Relaxed structures: P4/mmm MnGa(001) on Pm-3m KTaO3(110)

6 cells of MnGa(001) on 2 of KTaO3(110), with [100] along [1-10]; the film is strained by +1.8% and −4.0% in the plane and +1.2% along its normal. The learned potential PET-MAD placed the film on the substrate, for up to three pairs of terminations. DFT then relaxed up to 6 Å on each side of the interface, with the rest of the substrate held and the rest of the film rigid, and the same atoms of each slab alone.

The interface (24 Ga, 14 K, 24 Mn, 42 O and 14 Ta atoms), relaxed in r2SCAN+rVV10:
118
Lattice="0 5.6315 0 -7.9641 0 0 0 0 48" pbc="T T F"
O -5.971 3.974 7.135
O -1.989 3.974 7.135
K -3.983 5.551 7.901
K -0.002 5.551 7.901
O -3.982 2.581 8.489
O 0 2.581 8.489
Ta -5.981 2.902 8.57
Ta -1.999 2.902 8.57
O -5.972 1.135 9.684
O -1.99 1.135 9.684
O -5.976 4.091 9.972
O -1.994 4.091 9.972
Ta -5.974 0.048 11.258
Ta -1.992 0.048 11.258
K -3.983 2.818 11.312
K -0.002 2.818 11.312
O -3.982 5.622 11.296
O 0 5.622 11.296
O -5.973 1.408 12.673
O -1.991 1.408 12.673
O -5.973 4.224 12.673
O -1.991 4.224 12.673
K -3.982 0 14.081
K 0 0 14.081
Ta -5.973 2.816 14.081
O -3.982 2.816 14.081
Ta -1.991 2.816 14.081
O 0 2.816 14.081
O -5.973 1.408 15.489
O -1.991 1.408 15.489
O -5.973 4.224 15.489
O -1.991 4.224 15.489
Ta -5.973 0 16.896
O -3.982 0 16.896
Ta -1.991 0 16.896
O 0 0 16.896
K -3.982 2.816 16.896
K 0 2.816 16.896
O -5.973 1.408 18.304
O -1.991 1.408 18.304
O -5.973 4.224 18.304
O -1.991 4.224 18.304
K -3.982 0 19.712
K 0 0 19.712
Ta -5.973 2.816 19.712
O -3.982 2.816 19.712
Ta -1.991 2.816 19.712
O 0 2.816 19.712
O -5.981 4.22 21.144
O -1.976 4.22 21.142
O -5.977 1.419 21.167
O -1.982 1.418 21.165
Ta -5.963 0 22.508
Ta -2.002 0.002 22.511
K -3.979 2.8 22.516
K -0.004 2.812 22.493
O -3.976 5.603 22.506
O -7.958 5.629 22.589
O -5.862 1.312 24.049
O -2.08 1.317 24.048
O -5.902 4.18 23.963
O -2.042 4.183 23.966
O -7.955 2.634 25.163
Ta -6.029 2.827 25.298
Ta -1.973 2.831 25.31
K -3.981 5.567 25.346
K -0.001 5.592 25.253
O -3.968 2.804 25.639
O -6.284 4.111 26.75
O -1.634 4.112 26.747
Mn -3.968 2.469 27.835
Mn -6.537 5.568 28.126
Mn -1.356 5.557 28.145
Mn -6.599 2.721 28.197
Mn -1.328 2.713 28.183
Mn -3.944 5.468 28.449
Ga -7.935 1.29 29.976
Ga -5.285 1.334 30.038
Ga -2.617 1.334 30.038
Ga -5.276 4.045 30.041
Ga -2.625 4.043 30.047
Ga -7.934 4.135 30.002
Mn -6.612 2.7 31.84
Mn -1.289 2.698 31.844
Mn -6.611 5.518 31.849
Mn -3.95 5.506 31.828
Mn -3.95 2.68 31.911
Mn -1.288 5.516 31.851
Ga -7.931 1.286 33.679
Ga -5.276 1.286 33.679
Ga -2.621 1.286 33.679
Ga -7.931 4.102 33.679
Ga -5.276 4.102 33.679
Ga -2.621 4.102 33.679
Mn -6.603 2.694 35.522
Mn -3.949 2.694 35.522
Mn -1.294 2.694 35.522
Mn -6.603 5.51 35.522
Mn -3.949 5.51 35.522
Mn -1.294 5.51 35.522
Ga -7.931 1.286 37.365
Ga -5.276 1.286 37.365
Ga -2.621 1.286 37.365
Ga -7.931 4.102 37.365
Ga -5.276 4.102 37.365
Ga -2.621 4.102 37.365
Mn -6.603 2.694 39.208
Mn -3.949 2.694 39.208
Mn -1.294 2.694 39.208
Mn -6.603 5.51 39.208
Mn -3.949 5.51 39.208
Mn -1.294 5.51 39.208
Ga -7.931 1.286 41.051
Ga -5.276 1.286 41.051
Ga -2.621 1.286 41.051
Ga -7.931 4.102 41.051
Ga -5.276 4.102 41.051
Ga -2.621 4.102 41.051

The strained slab of P4/mmm MnGa(001) alone (24 Ga and 24 Mn atoms), relaxed in r2SCAN+rVV10:
48
Lattice="0 5.6315 0 -7.9641 0 0 0 0 25.92" pbc="T T F"
Mn -5.99 0.098 6.53
Mn -3.336 0.098 6.53
Mn -0.681 0.098 6.53
Mn -5.99 2.914 6.53
Mn -3.336 2.914 6.53
Mn -0.681 2.914 6.53
Ga -7.318 1.506 8.374
Ga -4.663 1.506 8.374
Ga -2.008 1.506 8.374
Ga -7.318 4.322 8.374
Ga -4.663 4.322 8.374
Ga -2.008 4.322 8.374
Mn -5.99 0.098 10.2
Mn -3.336 0.098 10.2
Mn -0.681 0.098 10.2
Mn -5.99 2.914 10.2
Mn -3.336 2.914 10.2
Mn -0.681 2.914 10.2
Ga -7.318 1.506 12.039
Ga -4.663 1.506 12.039
Ga -2.008 1.506 12.039
Ga -7.318 4.322 12.039
Ga -4.663 4.322 12.039
Ga -2.008 4.322 12.039
Mn -5.99 0.098 13.882
Mn -3.336 0.098 13.882
Mn -0.681 0.098 13.882
Mn -5.99 2.914 13.882
Mn -3.336 2.914 13.882
Mn -0.681 2.914 13.882
Ga -7.318 1.506 15.724
Ga -4.663 1.506 15.724
Ga -2.008 1.506 15.724
Ga -7.318 4.322 15.724
Ga -4.663 4.322 15.724
Ga -2.008 4.322 15.724
Mn -5.99 0.098 17.568
Mn -3.336 0.098 17.568
Mn -0.681 0.098 17.568
Mn -5.99 2.914 17.568
Mn -3.336 2.914 17.568
Mn -0.681 2.914 17.568
Ga -7.318 1.506 19.411
Ga -4.663 1.506 19.411
Ga -2.008 1.506 19.411
Ga -7.318 4.322 19.411
Ga -4.663 4.322 19.411
Ga -2.008 4.322 19.411

The interface (24 Ga, 14 K, 24 Mn, 42 O and 14 Ta atoms), relaxed in r2SCAN+rVV10:
118
Lattice="0 5.6315 0 -7.9641 0 0 0 0 48" pbc="T T F"
O -5.971 3.974 6.907
O -1.989 3.974 6.907
K -3.983 5.551 7.674
K -0.002 5.551 7.674
O -3.982 2.581 8.262
O 0 2.581 8.262
Ta -5.981 2.902 8.342
Ta -1.999 2.902 8.342
O -5.972 1.135 9.457
O -1.99 1.135 9.457
O -5.976 4.091 9.745
O -1.994 4.091 9.745
Ta -5.974 0.048 11.031
Ta -1.992 0.048 11.031
K -3.983 2.818 11.085
K -0.002 2.818 11.085
O -3.982 5.622 11.068
O 0 5.622 11.068
O -5.973 1.408 12.446
O -1.991 1.408 12.446
O -5.973 4.224 12.446
O -1.991 4.224 12.446
K -3.982 0 13.854
K 0 0 13.854
Ta -5.973 2.816 13.854
O -3.982 2.816 13.854
Ta -1.991 2.816 13.854
O 0 2.816 13.854
O -5.973 1.408 15.261
O -1.991 1.408 15.261
O -5.973 4.224 15.261
O -1.991 4.224 15.261
Ta -5.973 0 16.669
O -3.982 0 16.669
Ta -1.991 0 16.669
O 0 0 16.669
K -3.982 2.816 16.669
K 0 2.816 16.669
O -5.973 1.408 18.077
O -1.991 1.408 18.077
O -5.973 4.224 18.077
O -1.991 4.224 18.077
K -3.982 0 19.485
K 0 0 19.485
Ta -5.973 2.816 19.485
O -3.982 2.816 19.485
Ta -1.991 2.816 19.485
O 0 2.816 19.485
O -5.972 1.4 20.947
O -1.99 1.4 20.938
O -5.971 4.202 20.925
O -1.99 4.211 20.886
Ta -5.975 0.009 22.304
K -7.961 2.79 22.296
K -3.988 2.791 22.296
O -7.957 5.59 22.33
O -3.984 5.59 22.331
Ta -1.993 5.628 22.302
O -1.985 4.068 23.63
O -5.969 4.136 23.746
O -1.986 1.217 23.834
O -5.969 1.262 23.851
O -7.949 2.698 25.115
O -3.988 2.693 25.116
Ta -5.989 2.839 25.094
Ta -2.01 2.832 25.071
K -3.975 5.571 25.224
K -0.014 5.572 25.222
O -1.985 4.173 26.37
O -5.962 4.011 26.645
Ga -1.972 1.395 27.904
Ga -7.216 1.327 28.166
Ga -4.688 1.328 28.175
Ga -1.972 4.18 28.248
Ga -7.235 4.137 28.326
Ga -4.674 4.137 28.33
Mn -3.295 2.711 29.931
Mn -0.647 2.71 29.928
Mn -3.293 5.611 29.915
Mn -0.649 5.612 29.911
Mn -5.954 2.708 30.07
Mn -5.954 5.565 30.076
Ga -7.3 1.331 31.816
Ga -4.607 1.331 31.816
Ga -1.971 1.336 31.777
Ga -7.306 4.148 31.789
Ga -4.601 4.148 31.789
Ga -1.97 4.154 31.755
Mn -5.953 2.74 33.619
Mn -3.299 2.74 33.619
Mn -0.644 2.74 33.619
Mn -5.953 5.556 33.619
Mn -3.299 5.556 33.619
Mn -0.644 5.556 33.619
Ga -7.281 1.333 35.462
Ga -4.626 1.333 35.462
Ga -1.971 1.333 35.462
Ga -7.281 4.148 35.462
Ga -4.626 4.148 35.462
Ga -1.971 4.148 35.462
Mn -5.953 2.74 37.305
Mn -3.299 2.74 37.305
Mn -0.644 2.74 37.305
Mn -5.953 5.556 37.305
Mn -3.299 5.556 37.305
Mn -0.644 5.556 37.305
Ga -7.281 1.333 39.148
Ga -4.626 1.333 39.148
Ga -1.971 1.333 39.148
Ga -7.281 4.148 39.148
Ga -4.626 4.148 39.148
Ga -1.971 4.148 39.148
Mn -5.953 2.74 40.992
Mn -3.299 2.74 40.992
Mn -0.644 2.74 40.992
Mn -5.953 5.556 40.992
Mn -3.299 5.556 40.992
Mn -0.644 5.556 40.992

The strained slab of P4/mmm MnGa(001) alone (24 Ga and 24 Mn atoms), relaxed in r2SCAN+rVV10:
48
Lattice="0 5.6315 0 -7.9641 0 0 0 0 25.92" pbc="T T F"
Ga -7.282 1.335 6.509
Ga -4.627 1.335 6.509
Ga -1.972 1.335 6.509
Ga -7.282 4.15 6.509
Ga -4.627 4.15 6.509
Ga -1.972 4.15 6.509
Mn -5.954 2.742 8.352
Mn -3.299 2.742 8.352
Mn -0.645 2.742 8.352
Mn -5.954 5.558 8.352
Mn -3.299 5.558 8.352
Mn -0.645 5.558 8.352
Ga -7.282 1.335 10.195
Ga -4.627 1.335 10.195
Ga -1.972 1.335 10.195
Ga -7.282 4.15 10.195
Ga -4.627 4.15 10.195
Ga -1.972 4.15 10.195
Mn -5.954 2.742 12.039
Mn -3.299 2.742 12.039
Mn -0.645 2.742 12.039
Mn -5.954 5.558 12.039
Mn -3.299 5.558 12.039
Mn -0.645 5.558 12.039
Ga -7.282 1.335 13.882
Ga -4.627 1.335 13.882
Ga -1.972 1.335 13.882
Ga -7.282 4.15 13.882
Ga -4.627 4.15 13.882
Ga -1.972 4.15 13.882
Mn -5.954 2.742 15.724
Mn -3.299 2.742 15.724
Mn -0.645 2.742 15.724
Mn -5.954 5.558 15.724
Mn -3.299 5.558 15.724
Mn -0.645 5.558 15.724
Ga -7.282 1.335 17.568
Ga -4.627 1.335 17.568
Ga -1.972 1.335 17.568
Ga -7.282 4.15 17.568
Ga -4.627 4.15 17.568
Ga -1.972 4.15 17.568
Mn -5.954 2.742 19.411
Mn -3.299 2.742 19.411
Mn -0.645 2.742 19.411
Mn -5.954 5.558 19.411
Mn -3.299 5.558 19.411
Mn -0.645 5.558 19.411
